Relaxed point defects in Al2ZnGeAs4 (I-4)

Each is one defect in a periodic cell, named by the atoms that it adds and removes. Nearby atoms may have rearranged, and its site needn't be the most stable one. Unless it was free, the lattice is the bulk crystal's, which may come from another functional.

One interstitial H atom (Al12As24Ge6HZn6, charge +1), relaxed in r2SCAN+rVV10:
49
Lattice="2.8231 -8.4692 -5.6463 2.8231 8.4692 -5.6463 8.4692 -2.8231 5.6463" pbc="T T T"
Al 5.626 -2.811 -8.523
Al 5.617 2.857 -8.367
Zn 8.735 -0.326 -8.108
As 4.205 -4.2 -7.127
As 4.22 1.377 -7.055
As 6.978 -1.456 -7.008
Ge 5.675 -5.538 -5.751
Al 8.466 -2.847 -5.608
Ge 5.628 0.016 -5.61
Ge 11.311 -0.018 -5.599
Al 8.46 2.823 -5.601
Ge 5.628 5.633 -5.635
As 4.077 -6.863 -4.428
As 7.025 -4.246 -4.19
As 12.666 -4.224 -4.233
As 4.23 -1.405 -4.209
As 9.881 -1.408 -4.195
As 7.037 1.404 -4.193
As 4.237 4.233 -4.215
H 5.2 -7.691 -3.801
Al 8.465 -5.663 -2.832
Zn 5.632 -2.807 -2.822
Zn 11.269 -2.837 -2.813
Al 2.803 0.002 -2.834
Al 8.457 -0.004 -2.806
Zn 5.641 2.829 -2.818
Zn 11.299 2.801 -2.825
Al 8.472 5.619 -2.827
As 9.85 -9.85 -1.45
As 7.098 -7.052 -1.357
As 4.249 -4.207 -1.391
As 9.842 -4.225 -1.42
As 1.43 -1.446 -1.438
As 7.043 -1.421 -1.418
As 4.21 1.43 -1.438
As 9.867 1.426 -1.424
As 7.049 4.226 -1.42
Al 11.226 5.585 -0.093
Al 11.279 -5.63 -0.004
Ge 8.45 -2.818 0
Al 5.642 0.025 -0.006
Al 11.274 -0.002 0.003
Ge 8.46 2.826 -0.014
As 9.896 -7.076 1.444
As 7.087 -4.239 1.444
As 4.245 -1.442 1.408
As 9.853 -1.422 1.424
As 7.066 1.425 1.421
Zn 8.459 -0.003 2.797

One interstitial H atom (Al12As24Ge6HZn6, charge -1), loosely relaxed in r2SCAN+rVV10:
49
Lattice="2.8231 -8.4692 -5.6463 2.8231 8.4692 -5.6463 8.4692 -2.8231 5.6463" pbc="T T T"
Al 5.486 -3.076 -8.757
Zn 8.422 -0.065 -8.445
Al 5.603 2.812 -8.437
As 6.9 -1.491 -7.194
As 4.231 -4.28 -7.028
As 4.139 1.532 -6.961
Al 2.856 -8.436 -5.652
Al 8.42 -2.767 -5.73
Ge 5.62 0.018 -5.739
Ge 5.658 -5.636 -5.627
Al 2.844 -2.814 -5.64
As 7.074 1.374 -4.278
As 4.253 -7.038 -4.185
As 7.098 -4.232 -4.244
As 12.7 -4.159 -4.234
As 4.276 -1.387 -4.235
As 9.89 -1.418 -4.246
As 4.494 4.288 -4.247
Zn 5.697 -2.81 -2.875
Al 8.495 0.011 -2.86
Al 8.494 -5.658 -2.848
Zn 11.333 -2.752 -2.782
Al 2.844 0.004 -2.848
Zn 5.735 2.779 -2.834
As 7.067 -7.091 -1.456
As 4.274 -4.206 -1.486
As 9.848 1.501 -1.478
As 7.046 4.263 -1.455
As 9.866 -9.873 -1.428
As 9.892 -4.224 -1.442
As 1.458 -1.405 -1.426
As 7.091 -1.404 -1.447
As 4.234 1.448 -1.445
Ge 8.472 -8.467 -0.004
Al 5.663 -5.644 -0.035
Ge 2.947 -2.766 -0.042
Ge 8.487 -2.82 -0.022
Al 5.706 0.064 -0.026
Ge 8.483 2.916 -0.031
Al 11.128 0.313 0.248
As 9.877 -7.054 1.422
As 7.076 -4.218 1.399
As 9.851 -1.446 1.441
As 4.288 -1.338 1.403
H 10.293 1.399 1.414
As 7.138 1.452 1.412
Zn 8.496 -5.61 2.804
Al 5.648 -2.809 2.791
Zn 8.474 -0.021 2.84
